Relaxed structures: P-4m2 Ga2AsP(001) [zincblende (100)] on P42/nmc ZrO2(001)

4 cells of Ga2AsP(001) on 5 of ZrO2(001), with [010] along [120]; the film is strained by +2.8% and +2.8% in the plane and −2.4% along its normal. The learned potential PET-MAD placed the film on the substrate, for up to three pairs of terminations. DFT then relaxed up to 6 Å on each side of the interface, with the rest of the substrate held and the rest of the film rigid, and the same atoms of each slab alone.

The interface (16 As, 32 Ga, 70 O, 16 P and 35 Zr atoms), relaxed in r2SCAN+rVV10:
169
Lattice="3.5958 7.1917 0 -7.1917 3.5958 0 0 0 53.76" pbc="T T F"
O -5.412 3.603 7.354
O -1.817 3.603 7.354
O 1.779 3.603 7.354
O -1.817 7.199 7.354
O 1.779 7.199 7.354
Zr -1.815 1.804 8.301
Zr -5.41 5.4 8.301
Zr -1.815 5.4 8.301
Zr 1.781 5.4 8.301
Zr -1.815 8.995 8.301
O -3.612 1.808 9.239
O -0.016 1.808 9.239
O -3.612 5.404 9.239
O -0.016 5.404 9.239
O -3.612 9 9.239
O -5.41 3.605 9.971
O -1.815 3.605 9.971
O 1.781 3.605 9.971
O -1.815 7.201 9.971
O 1.781 7.201 9.971
Zr -3.615 3.597 10.941
Zr -0.019 3.597 10.941
Zr -3.615 7.193 10.941
Zr -0.019 7.193 10.941
Zr 3.577 7.193 10.941
O -0.006 1.799 11.946
O -3.602 5.395 11.946
O -0.006 5.395 11.946
O -3.602 8.991 11.946
O -0.006 8.991 11.946
O -5.395 3.596 12.551
O -1.799 3.596 12.551
O 1.796 3.596 12.551
O -1.8 7.192 12.551
O 1.796 7.192 12.551
Zr -1.798 1.798 13.56
Zr -5.394 5.394 13.56
Zr -1.798 5.394 13.56
Zr 1.798 5.394 13.56
Zr -1.798 8.99 13.56
O -3.596 1.798 14.601
O 0 1.798 14.601
O -3.596 5.394 14.601
O 0 5.394 14.601
O -3.596 8.99 14.601
O -5.394 3.596 15.12
O -1.798 3.596 15.12
O 1.798 3.596 15.12
O -1.798 7.192 15.12
O 1.798 7.192 15.12
Zr 0 0 16.161
Zr -3.596 3.596 16.161
Zr 0 3.596 16.161
Zr -3.596 7.192 16.161
Zr 0 7.192 16.161
O -3.596 1.798 17.202
O 0 1.798 17.202
O -3.596 5.394 17.202
O 0 5.394 17.202
O -3.596 8.99 17.202
O -5.394 3.596 17.721
O -1.798 3.596 17.721
O 1.798 3.596 17.721
O -1.798 7.192 17.721
O 1.798 7.192 17.721
Zr -1.798 1.798 18.762
Zr -5.394 5.394 18.762
Zr -1.798 5.394 18.762
Zr 1.798 5.394 18.762
Zr -1.798 8.99 18.762
O -3.597 1.818 19.759
O 0.009 1.794 19.789
O -3.598 5.371 19.773
O -0.003 5.435 19.789
O -3.602 9.013 19.778
O -1.774 3.612 20.316
O -5.4 3.614 20.417
O 1.795 3.6 20.353
O -1.822 7.193 20.38
O 1.796 7.219 20.414
Zr -3.542 3.667 21.319
Zr -7.181 3.607 21.414
Zr 0.007 3.615 21.395
Zr -3.626 7.202 21.378
Zr -0.021 7.15 21.38
O -3.598 5.421 22.333
O -0.119 9.025 22.309
O -0.152 1.825 22.387
O 0.145 5.39 22.352
O -3.586 8.973 22.363
O -1.877 3.715 22.941
O 1.694 3.573 23.06
O -1.684 7.112 23.132
O -5.622 3.689 23.232
O 1.7 7.178 23.169
Zr -2 1.893 23.853
Zr -1.746 8.978 23.951
Zr -2.105 5.386 24.133
Zr 1.678 5.375 24.053
Zr -5.681 5.486 24.169
O -3.628 2.322 24.83
O -3.873 5.781 24.831
O -3.573 8.743 24.871
O -0.411 2.135 25.005
O -0.086 5.007 24.991
Ga -0.425 3.604 26.386
Ga -3.172 8.87 26.756
P -1.106 7.947 26.931
P -2.508 4.343 26.961
P -5.809 6.165 27.242
P 2.231 6.512 27.216
Ga -3.612 2.592 28.247
Ga -1.845 6.162 28.381
Ga 0.009 0.948 28.468
Ga 1.806 4.5 28.608
As -1.847 1.798 29.825
As -5.363 3.529 29.785
As -0.058 5.372 29.898
As -3.543 7.142 29.904
Ga -4.506 5.337 31.245
Ga -0.933 3.557 31.268
Ga 0.901 7.173 31.252
Ga -2.665 8.965 31.26
P 0.894 2.66 32.571
P -2.702 4.458 32.571
P 2.692 6.256 32.571
P -0.904 8.054 32.571
Ga -0.005 0.862 33.88
Ga -3.601 2.66 33.88
Ga 1.793 4.458 33.88
Ga -1.803 6.256 33.88
As -1.803 1.761 35.284
As -5.399 3.559 35.284
As -0.005 5.357 35.284
As -3.601 7.155 35.284
Ga -0.904 3.559 36.688
Ga -4.5 5.357 36.688
Ga 0.894 7.155 36.688
Ga -2.702 8.953 36.688
P 0.894 2.66 37.998
P -2.702 4.458 37.998
P 2.692 6.256 37.998
P -0.904 8.054 37.998
Ga -0.005 0.862 39.306
Ga -3.601 2.66 39.306
Ga 1.793 4.458 39.306
Ga -1.803 6.256 39.306
As -1.803 1.761 40.711
As -5.399 3.559 40.711
As -0.005 5.357 40.711
As -3.601 7.155 40.711
Ga -0.904 3.559 42.115
Ga -4.5 5.357 42.115
Ga 0.894 7.155 42.115
Ga -2.702 8.953 42.115
P 0.896 2.657 43.416
P -2.706 4.459 43.417
P 2.688 6.257 43.417
P -0.902 8.051 43.416
Ga -0.008 0.863 44.761
Ga -3.603 2.659 44.759
Ga 1.791 4.457 44.759
Ga -1.806 6.257 44.761
As -1.681 2.013 46.255
As -5.526 3.311 46.251
As -0.132 5.109 46.251
Ga -4.497 5.357 46.339
Ga 0.897 7.155 46.339
As -3.479 7.407 46.255

The strained slab of P-4m2 Ga2AsP(001) [zincblende (100)] alone (16 As, 32 Ga and 16 P atoms), relaxed in r2SCAN+rVV10:
64
Lattice="3.5958 7.1917 0 -7.1917 3.5958 0 0 0 33.6" pbc="T T F"
Ga -0.936 3.612 7.034
Ga -2.734 9.006 7.034
P 1.028 2.631 7.176
P -2.899 4.594 7.176
P 2.495 6.392 7.176
P -0.77 8.025 7.176
Ga -0.036 0.915 8.582
Ga -3.632 2.713 8.582
Ga 1.762 4.511 8.582
Ga -1.834 6.309 8.582
As -1.839 1.804 10.012
As -5.425 3.622 10.012
As -0.031 5.42 10.012
As -3.637 7.198 10.012
Ga -0.934 3.611 11.407
Ga -4.53 5.409 11.422
Ga 0.863 7.207 11.422
Ga -2.732 9.005 11.407
P 0.863 2.711 12.725
P -2.733 4.509 12.725
P 2.661 6.307 12.725
P -0.935 8.105 12.725
Ga -0.036 0.913 14.034
Ga -3.632 2.711 14.034
Ga 1.762 4.509 14.034
Ga -1.834 6.307 14.034
As -1.834 1.812 15.438
As -5.43 3.61 15.438
As -0.036 5.408 15.438
As -3.632 7.206 15.438
Ga -0.935 3.61 16.842
Ga -4.531 5.408 16.842
Ga 0.863 7.206 16.842
Ga -2.733 9.004 16.842
P 0.863 2.711 18.151
P -2.733 4.509 18.151
P 2.661 6.307 18.151
P -0.935 8.105 18.151
Ga -0.036 0.913 19.46
Ga -3.632 2.711 19.46
Ga 1.762 4.509 19.46
Ga -1.834 6.307 19.46
As -1.834 1.812 20.864
As -5.43 3.61 20.864
As -0.036 5.408 20.864
As -3.632 7.206 20.864
Ga -0.935 3.61 22.268
Ga -4.531 5.408 22.268
Ga 0.863 7.206 22.268
Ga -2.733 9.004 22.268
P 0.865 2.708 23.57
P -2.737 4.51 23.571
P 2.657 6.308 23.571
P -0.933 8.102 23.57
Ga -0.039 0.914 24.914
Ga -3.634 2.71 24.912
Ga 1.76 4.508 24.912
Ga -1.837 6.308 24.914
As -1.712 2.064 26.409
As -5.557 3.362 26.405
As -0.163 5.16 26.405
As -3.51 7.458 26.409
Ga -4.528 5.408 26.493
Ga 0.866 7.206 26.493

The interface (16 As, 32 Ga, 70 O, 16 P and 35 Zr atoms), relaxed in r2SCAN+rVV10:
169
Lattice="3.5958 7.1917 0 -7.1917 3.5958 0 0 0 53.76" pbc="T T F"
O -5.412 3.603 7.211
O -1.817 3.603 7.211
O 1.779 3.603 7.211
O -1.817 7.199 7.211
O 1.779 7.199 7.211
Zr -1.815 1.804 8.159
Zr -5.41 5.4 8.159
Zr -1.815 5.4 8.159
Zr 1.781 5.4 8.159
Zr -1.815 8.995 8.159
O -3.612 1.808 9.096
O -0.016 1.808 9.096
O -3.612 5.404 9.096
O -0.016 5.404 9.096
O -3.612 9 9.096
O -5.41 3.605 9.828
O -1.815 3.605 9.828
O 1.781 3.605 9.828
O -1.815 7.201 9.828
O 1.781 7.201 9.828
Zr -3.615 3.597 10.798
Zr -0.019 3.597 10.798
Zr -3.615 7.193 10.798
Zr -0.019 7.193 10.798
Zr 3.577 7.193 10.798
O -0.006 1.799 11.804
O -3.602 5.395 11.804
O -0.006 5.395 11.804
O -3.602 8.991 11.804
O -0.006 8.991 11.804
O -5.395 3.596 12.408
O -1.799 3.596 12.408
O 1.796 3.596 12.408
O -1.8 7.192 12.408
O 1.796 7.192 12.408
Zr -1.798 1.798 13.418
Zr -5.394 5.394 13.418
Zr -1.798 5.394 13.418
Zr 1.798 5.394 13.418
Zr -1.798 8.99 13.418
O -3.596 1.798 14.459
O 0 1.798 14.459
O -3.596 5.394 14.459
O 0 5.394 14.459
O -3.596 8.99 14.459
O -5.394 3.596 14.977
O -1.798 3.596 14.977
O 1.798 3.596 14.977
O -1.798 7.192 14.977
O 1.798 7.192 14.977
Zr 0 0 16.018
Zr -3.596 3.596 16.018
Zr 0 3.596 16.018
Zr -3.596 7.192 16.018
Zr 0 7.192 16.018
O -3.596 1.798 17.06
O 0 1.798 17.06
O -3.596 5.394 17.06
O 0 5.394 17.06
O -3.596 8.99 17.06
O -5.394 3.596 17.578
O -1.798 3.596 17.578
O 1.798 3.596 17.578
O -1.798 7.192 17.578
O 1.798 7.192 17.578
Zr -1.798 1.798 18.619
Zr -5.394 5.394 18.619
Zr -1.798 5.394 18.619
Zr 1.798 5.394 18.619
Zr -1.798 8.99 18.619
O -3.594 1.842 19.617
O -3.598 5.407 19.625
O -3.599 8.973 19.619
O -0.004 1.805 19.657
O 0.004 5.411 19.653
O -5.417 3.615 20.222
O -1.8 3.629 20.241
O -1.787 7.204 20.2
O 1.79 7.207 20.23
O 1.784 3.595 20.264
Zr -3.611 3.637 21.213
Zr -3.566 7.208 21.204
Zr 0.003 7.153 21.248
Zr -0.011 0.069 21.251
Zr -0.007 3.615 21.266
O -3.639 5.427 22.188
O -3.683 9.013 22.177
O -0.045 9.006 22.17
O -0.106 1.839 22.272
O -0.064 5.387 22.261
O -5.5 3.682 22.902
O -1.852 7.176 22.863
O 1.694 7.191 22.936
O -1.882 3.623 22.969
O 1.652 3.619 23.043
Zr -1.883 9.015 23.728
Zr -2.017 1.814 23.866
Zr -1.929 5.401 23.894
Zr 1.803 5.423 23.945
Zr -5.527 5.442 23.968
O -3.777 1.947 24.724
O -3.71 5.44 24.734
O -3.57 8.867 24.723
O -0.251 1.486 24.895
O -0.037 5.7 24.893
Ga -0.631 6.163 26.745
Ga 0.232 0.99 26.755
As -2.043 4.266 27.072
As -5.527 6.46 27.078
As -0.004 8.303 27.444
As -4.13 9.668 27.414
Ga -3.798 5.354 28.555
Ga -0.22 3.57 28.662
Ga -2.059 8.951 28.712
Ga 1.541 7.177 28.986
P -4.741 3.608 29.974
P -2.934 7.118 29.992
P -1.103 1.84 30.113
P 0.641 5.301 30.119
Ga -2.962 2.71 31.348
Ga -6.499 4.479 31.36
Ga -1.162 6.254 31.363
Ga -4.707 8.023 31.357
As -2.035 4.468 32.765
As -5.63 6.266 32.765
As -0.237 8.063 32.765
As -3.833 9.861 32.765
Ga -0.237 3.569 34.169
Ga -3.833 5.367 34.169
Ga 1.561 7.165 34.169
Ga -2.035 8.963 34.169
P -1.136 1.771 35.479
P -4.732 3.569 35.479
P 0.662 5.367 35.479
P -2.934 7.165 35.479
Ga -2.934 2.67 36.788
Ga -6.529 4.468 36.788
Ga -1.136 6.266 36.788
Ga -4.732 8.063 36.788
As -2.035 4.468 38.192
As -5.63 6.266 38.192
As -0.237 8.063 38.192
As -3.833 9.861 38.192
Ga -0.237 3.569 39.596
Ga -3.833 5.367 39.596
Ga 1.561 7.165 39.596
Ga -2.035 8.963 39.596
P -1.136 1.771 40.905
P -4.732 3.569 40.905
P 0.662 5.367 40.905
P -2.934 7.165 40.905
Ga -2.934 2.67 42.214
Ga -6.529 4.468 42.214
Ga -1.136 6.266 42.214
Ga -4.732 8.063 42.214
As -2.03 4.473 43.602
As -5.631 6.259 43.602
As -0.238 8.057 43.602
As -3.828 9.867 43.602
Ga -0.235 3.569 45.03
Ga -3.831 5.366 45.03
Ga 1.562 7.163 45.03
Ga -2.033 8.963 45.03
P -0.971 1.691 46.425
P -4.892 3.648 46.429
P 0.502 5.446 46.429
P -2.768 7.085 46.425
Ga -2.934 2.665 46.516
Ga -4.732 8.059 46.516

The strained slab of P-4m2 Ga2AsP(001) [zincblende (100)] alone (16 As, 32 Ga and 16 P atoms), relaxed in r2SCAN+rVV10:
64
Lattice="3.5958 7.1917 0 -7.1917 3.5958 0 0 0 33.6" pbc="T T F"
Ga -6.531 4.492 7.037
Ga -1.137 6.29 7.037
As -2.167 4.233 7.175
As -5.503 6.549 7.175
As -0.109 8.347 7.175
As -3.965 9.627 7.175
Ga -0.239 3.592 8.69
Ga -3.835 5.391 8.69
Ga 1.559 7.189 8.69
Ga -2.037 8.986 8.69
P -1.137 1.794 10.025
P -4.737 3.594 10.024
P 0.657 5.392 10.024
P -2.934 7.188 10.025
Ga -2.937 2.694 11.331
Ga -6.532 4.492 11.335
Ga -1.139 6.289 11.335
Ga -4.735 8.088 11.331
As -2.038 4.492 12.737
As -5.634 6.29 12.737
As -0.241 8.088 12.737
As -3.836 9.886 12.737
Ga -0.241 3.593 14.141
Ga -3.836 5.391 14.141
Ga 1.557 7.189 14.141
Ga -2.038 8.987 14.141
P -1.139 1.795 15.45
P -4.735 3.593 15.45
P 0.658 5.391 15.45
P -2.938 7.189 15.45
Ga -2.937 2.694 16.759
Ga -6.533 4.492 16.759
Ga -1.139 6.29 16.759
Ga -4.735 8.088 16.759
As -2.038 4.492 18.163
As -5.634 6.29 18.163
As -0.241 8.088 18.163
As -3.836 9.886 18.163
Ga -0.241 3.593 19.567
Ga -3.836 5.391 19.567
Ga 1.557 7.189 19.567
Ga -2.038 8.987 19.567
P -1.139 1.795 20.877
P -4.735 3.593 20.877
P 0.658 5.391 20.877
P -2.938 7.189 20.877
Ga -2.937 2.694 22.186
Ga -6.533 4.492 22.186
Ga -1.139 6.29 22.186
Ga -4.735 8.088 22.186
As -2.034 4.497 23.574
As -5.635 6.283 23.574
As -0.242 8.081 23.574
As -3.832 9.891 23.574
Ga -0.239 3.594 25.002
Ga -3.835 5.39 25.002
Ga 1.558 7.188 25.002
Ga -2.037 8.987 25.002
P -0.974 1.715 26.397
P -4.896 3.672 26.4
P 0.498 5.47 26.4
P -2.772 7.109 26.397
Ga -2.938 2.689 26.488
Ga -4.736 8.083 26.488
